Relaxed structures from a DFT study of these cases:
- solid V(acac)2O; molecular crystal, 2 formula units per primitive cell
- gaseous V(acac)2O; 2 formula units per primitive cell

They can include metastable forms, forms that only their symmetry keeps from distorting, and reference structures, such as a clean host or a free molecule. Many lattices were held, and may come from another functional.

The crystal (VC10H14O5, net moment 2 μB), relaxed in rev-vdW-DF2 with the lattice free:
{"group": "P-1", "cell": {"a": 7.236, "b": 8.079, "c": 11.199, "alpha": 72.57, "beta": 72.17, "gamma": 67.29}, "sites": [["C", "2i", 0.1406, 0.9189, 0.1249], ["C", "2i", 0.1783, 0.6553, 0.0407], ["C", "2i", 0.2155, 0.0735, 0.1117], ["C", "2i", 0.2181, 0.8163, 0.0284], ["C", "2i", 0.2297, 0.5965, 0.5169], ["C", "2i", 0.2314, 0.7898, 0.4814], ["C", "2i", 0.2705, 0.5492, 0.9358], ["C", "2i", 0.2891, 0.3172, 0.4432], ["C", "2i", 0.3014, 0.4928, 0.4214], ["C", "2i", 0.3573, 0.2174, 0.3362], ["H", "2i", 0.0962, 0.8768, 0.4396], ["H", "2i", 0.0991, 0.1763, 0.1654], ["H", "2i", 0.1492, 0.5235, 0.9109], ["H", "2i", 0.2211, 0.8374, 0.5663], ["H", "2i", 0.2473, 0.1479, 0.3471], ["H", "2i", 0.2607, 0.1363, 0.0103], ["H", "2i", 0.318, 0.864, 0.9405], ["H", "2i", 0.3516, 0.622, 0.8494], ["H", "2i", 0.3537, 0.0155, 0.153], ["H", "2i", 0.3646, 0.5557, 0.3243], ["H", "2i", 0.3678, 0.3103, 0.2419], ["H", "2i", 0.3682, 0.8039, 0.4072], ["H", "2i", 0.3783, 0.4137, 0.9687], ["H", "2i", 0.4924, 0.89, 0.6577], ["O", "2i", 0.0103, 0.8844, 0.2298], ["O", "2i", 0.0641, 0.585, 0.1418], ["O", "2i", 0.1511, 0.5385, 0.6354], ["O", "2i", 0.2191, 0.2284, 0.5545], ["O", "2i", 0.349, 0.1842, 0.7824], ["V", "2i", 0.1446, 0.289, 0.7244]]}

A free molecule (10 C, 14 H, 5 O and 1 V atoms, net moment 1 μB), relaxed in rev-vdW-DF2:
30
pbc="F F F"
H -2.99 -0.133 -3.144
H 3.274 0.156 2.847
H -1.215 -3.12 -2.797
H -2.799 -2.478 -3.348
H -2.63 -3.277 -1.75
H -3.021 2.982 -1.643
H -3.092 2.223 -3.268
H -1.599 3.038 -2.692
H 2.61 3.232 1.334
H 3.288 2.517 2.835
H 1.627 3.196 2.803
H 2.018 -3.062 2.696
H 3.581 -2.184 2.755
H 2.994 -2.926 1.229
O -1.62 -0.13 1.7
O -0.984 -1.413 -0.815
O -1.154 1.307 -0.768
O 0.754 1.395 1.056
O 0.923 -1.325 1.01
C -2.319 -0.106 -2.288
C 2.388 0.111 2.214
C -1.793 -1.316 -1.812
C -1.947 1.143 -1.77
C 1.795 1.316 1.809
C 1.949 -1.143 1.767
C -2.141 -2.616 -2.482
C -2.455 2.412 -2.396
C 2.381 2.635 2.229
C 2.695 -2.393 2.144
V -0.518 -0.042 0.543
